Hexagonal KHfAsCl2 from first principles

This crystal was modelled from KTiAsCl2 (P-6m2; itself a randomly generated crystal) by replacing Ti by Hf.

Method
The geometry is from PBE (VASP, 500 eV cutoff) under symmetry constraints. Single-point runs followed with G0W0@PBE (VASP) and r2SCAN (VASP). Values from the machine-learned potential PET-OMat-S follow a separate relaxation.

Computing times, on virtual CPUs of a shared server
Method | k-points | One run
PBE (VASP) | 10×10×5 | 1.7 min on 1 CPU
r2SCAN (VASP) | 10×10×5 | 4.4 min on 1 CPU
r2SCANh (VASP) | 6×6×3 | 3.3 min on 12 CPUs
G0W0@PBE (VASP) | 5×5×2 | 14 min on 12 CPUs
PET-OMat-S | n/a | under 1 s on 1 CPU
One run is the wall time to compute the 5-atom cell from scratch, at fixed geometry with those k-points, plus any analysis of its bands, orbitals and charges, which differs between methods.

The G0W0@PBE k-mesh misses a band edge, which was reached by a step of 0.13 eV along the PBE bands.

Structure
The crystal is hexagonal (P-6m2). Its primitive cell in JSON:
{"lattice_angstrom": [[4.5233, 0.0, 0.0], [-2.2617, 3.9173, 0.0], [0.0, 0.0, 8.6502]], "species": ["Cl", "Cl", "K", "Hf", "As"], "fractional": [[0.3333, 0.6667, 0.7063], [0.3333, 0.6667, 0.2937], [0.6667, 0.3333, 0.5], [0.3333, 0.6667, 0.0], [0.0, 0.0, 0.0]]}

K has 6 Cl at 3.16 Å; Hf has 3 As at 2.61 and 2 Cl at 2.54 Å.

Properties
Property | Method and value
Band gap (eV) | PBE gives 0.69, G0W0@PBE gives 1.72, r2SCAN gives 0.83
Formation energy (eV/atom) | PBE gives −1.338, PET-OMat-S gives −1.435
Volume per atom (Å³) | PBE gives 30.66, PET-OMat-S gives 30.60
Bulk modulus (GPa) | PET-OMat-S gives 37
Harmonic-mean hole mass (m_e) | PBE gives 1.68, r2SCAN gives 1.98

In PBE the gap is indirect; the valence edge is mainly As p; the conduction edge is mainly Hf d.

Stability
At 0 K, PET-OMat-S finds no imaginary vibration in a supercell of 40 atoms.